Relaxed structures: Pmmn Ag3Sn(001) on P63/mmc La(0001)

5 cells of Ag3Sn(001) on 12 of La(0001), with [110] along [11-20]; the film is strained by +4.7% and −2.6% in the plane and −0.8% along its normal. The learned potential PET-MAD placed the film on the substrate, for up to three pairs of terminations. DFT then relaxed up to 6 Å on each side of the interface, with the rest of the substrate held and the rest of the film rigid, and the same atoms of each slab alone.

The strained slab of Pmmn Ag3Sn(001) alone (90 Ag and 30 Sn atoms), relaxed in r2SCAN+rVV10:
120
Lattice="-7.5005 0 0 0 -19.487 0 0 0 26.88" pbc="T T F"
Sn -1.689 -17.351 6.584
Sn -6.189 -13.454 6.583
Sn -3.19 -9.556 6.583
Sn -0.19 -5.66 6.583
Sn -4.69 -1.762 6.583
Ag -6.94 -19.301 6.787
Ag -3.939 -15.403 6.788
Ag -0.94 -11.506 6.788
Ag -5.441 -7.608 6.787
Ag -2.441 -3.713 6.787
Ag -4.278 -18.335 7.435
Ag -6.599 -16.373 7.435
Ag -1.277 -14.436 7.436
Ag -3.599 -12.477 7.437
Ag -5.778 -10.54 7.436
Ag -0.599 -8.579 7.436
Ag -2.779 -6.642 7.435
Ag -5.102 -4.679 7.435
Ag -7.282 -2.742 7.435
Ag -2.1 -0.784 7.435
Ag -0.591 -18.306 9.158
Ag -2.795 -16.404 9.159
Ag -5.093 -14.409 9.159
Ag -7.294 -12.505 9.159
Ag -2.093 -10.51 9.158
Ag -4.296 -8.608 9.159
Ag -6.592 -6.613 9.159
Ag -1.294 -4.712 9.159
Ag -3.592 -2.716 9.158
Ag -5.794 -0.814 9.159
Ag -3.192 -19.306 9.976
Sn -5.442 -17.357 9.956
Ag -0.193 -15.41 9.977
Sn -2.442 -13.459 9.955
Ag -4.693 -11.511 9.977
Sn -6.943 -9.562 9.956
Ag -1.694 -7.613 9.976
Sn -3.943 -5.664 9.955
Ag -6.194 -3.715 9.975
Sn -0.942 -1.767 9.956
Ag -6.945 -19.305 11.749
Sn -1.696 -17.358 11.724
Ag -3.945 -15.408 11.749
Sn -6.196 -13.461 11.724
Ag -0.945 -11.51 11.749
Sn -3.196 -9.563 11.724
Ag -5.445 -7.613 11.749
Sn -0.196 -5.666 11.724
Ag -2.445 -3.716 11.749
Sn -4.696 -1.769 11.724
Ag -4.318 -18.334 12.612
Ag -6.574 -16.38 12.61
Ag -1.317 -14.437 12.612
Ag -3.574 -12.482 12.61
Ag -5.818 -10.54 12.612
Ag -0.574 -8.585 12.61
Ag -2.817 -6.642 12.612
Ag -5.074 -4.688 12.61
Ag -7.318 -2.745 12.612
Ag -2.074 -0.79 12.61
Ag -0.566 -18.334 14.265
Ag -2.823 -16.381 14.266
Ag -5.067 -14.437 14.265
Ag -7.324 -12.483 14.266
Ag -2.066 -10.539 14.265
Ag -4.323 -8.586 14.266
Ag -6.567 -6.642 14.265
Ag -1.323 -4.688 14.266
Ag -3.567 -2.744 14.265
Ag -5.824 -0.791 14.266
Ag -3.195 -19.308 15.126
Ag -0.195 -15.411 15.126
Ag -4.695 -11.513 15.126
Ag -1.695 -7.616 15.126
Ag -6.196 -3.719 15.126
Sn -5.444 -17.358 15.152
Sn -2.444 -13.46 15.152
Sn -6.944 -9.563 15.152
Sn -3.944 -5.665 15.152
Sn -0.944 -1.768 15.152
Sn -1.698 -17.36 16.846
Sn -6.198 -13.462 16.846
Sn -3.198 -9.565 16.846
Sn -0.198 -5.668 16.846
Sn -4.698 -1.77 16.846
Ag -6.946 -19.307 16.889
Ag -3.945 -15.409 16.889
Ag -0.945 -11.512 16.889
Ag -5.446 -7.614 16.889
Ag -2.445 -3.717 16.889
Ag -4.347 -18.32 17.712
Ag -6.545 -16.395 17.708
Ag -1.346 -14.423 17.712
Ag -3.545 -12.498 17.708
Ag -5.847 -10.526 17.712
Ag -0.544 -8.6 17.708
Ag -2.847 -6.628 17.712
Ag -5.045 -4.703 17.708
Ag -7.347 -2.731 17.712
Ag -2.045 -0.805 17.708
Ag -0.531 -18.334 19.429
Ag -2.848 -16.375 19.429
Ag -5.032 -14.436 19.429
Ag -7.348 -12.478 19.429
Ag -2.032 -10.539 19.429
Ag -4.348 -8.581 19.429
Ag -6.532 -6.641 19.429
Ag -1.348 -4.683 19.429
Ag -3.532 -2.744 19.429
Ag -5.848 -0.786 19.429
Ag -3.191 -19.305 20.099
Ag -0.191 -15.408 20.099
Ag -4.691 -11.51 20.099
Ag -1.691 -7.613 20.099
Ag -6.191 -3.716 20.099
Sn -5.442 -17.349 20.326
Sn -2.442 -13.452 20.326
Sn -6.942 -9.554 20.326
Sn -3.942 -5.657 20.326
Sn -0.942 -1.759 20.326
